Relaxed structures: monolayer SnSe2 on PdBi2

The learned potential PET-MAD placed the sheet on the contact. DFT then relaxed the sheet and the contact's outer planes.

The sheet on a slab of the contact (Bi40Pd20Se18Sn9), relaxed in r2SCAN+rVV10:
87
Lattice="0 6.6098 0 -17.1728 -3.3049 0 0 0 30.4052" pbc="T T F"
Bi -15.456 -1.653 7.149
Bi -12.021 -1.653 7.149
Bi -8.586 -1.653 7.149
Bi -15.456 1.653 7.149
Bi -12.021 1.653 7.149
Bi -8.586 1.653 7.149
Bi -5.152 1.653 7.149
Bi -1.717 1.653 7.149
Bi -5.152 4.957 7.149
Bi -1.717 4.957 7.149
Pd -13.738 0 8.885
Pd -10.304 0 8.885
Pd -6.869 0 8.885
Pd -3.435 0 8.885
Pd 0 0 8.885
Pd -13.738 3.305 8.885
Pd -10.304 3.305 8.885
Pd -6.869 3.305 8.885
Pd -3.435 3.305 8.885
Pd 0 3.305 8.885
Bi -15.456 -1.653 10.636
Bi -12.021 -1.653 10.636
Bi -8.586 -1.653 10.636
Bi -15.456 1.653 10.636
Bi -12.021 1.653 10.636
Bi -8.586 1.653 10.636
Bi -5.152 1.653 10.636
Bi -1.717 1.653 10.636
Bi -5.152 4.957 10.636
Bi -1.717 4.957 10.636
Bi -17.169 -0.008 13.649
Bi -3.429 3.299 13.649
Bi -13.724 -0.006 13.658
Bi -10.296 -0.008 13.666
Bi -6.854 -0.006 13.675
Bi -3.428 -0.008 13.676
Bi -17.167 3.3 13.683
Bi -13.737 3.296 13.674
Bi -10.298 3.3 13.666
Bi -6.871 3.297 13.658
Pd -12.035 -1.668 15.41
Pd -15.458 -1.639 15.423
Pd -15.442 1.614 15.394
Pd -11.992 1.638 15.403
Pd -8.568 1.634 15.415
Pd -5.131 1.662 15.424
Pd -1.722 1.661 15.426
Pd -8.592 4.947 15.398
Pd -5.153 4.919 15.389
Pd -1.711 4.922 15.386
Bi -10.308 -0.017 17.148
Bi -6.863 -0.022 17.14
Bi -3.43 -0.029 17.138
Bi -17.164 3.282 17.133
Bi -13.727 3.283 17.141
Bi -10.288 3.296 17.147
Bi -13.734 -0.002 17.154
Bi -6.862 3.304 17.15
Bi -3.428 3.312 17.159
Bi -0.002 3.31 17.159
Se -15 1.747 20.048
Se -5.428 5.053 20.046
Se -1.628 5.052 20.044
Se -16.877 -1.56 20.078
Se -13.05 -1.559 20.067
Se -9.233 -1.557 20.055
Se -11.188 1.747 20.06
Se -7.367 1.746 20.074
Se -3.536 1.746 20.081
Sn -14.969 -2.666 21.701
Sn -13.086 0.65 21.703
Sn -9.271 0.643 21.703
Sn -5.448 0.637 21.702
Sn -1.621 0.635 21.702
Sn -16.895 0.655 21.704
Sn -11.149 3.951 21.703
Sn -7.338 3.958 21.704
Sn -3.53 3.962 21.705
Se -14.981 -0.46 23.263
Se -11.165 -0.454 23.267
Se -7.349 -0.447 23.271
Se -3.532 -0.444 23.272
Se -9.256 2.848 23.266
Se -5.44 2.844 23.263
Se -1.624 2.843 23.262
Se -16.888 2.859 23.271
Se -13.072 2.854 23.269
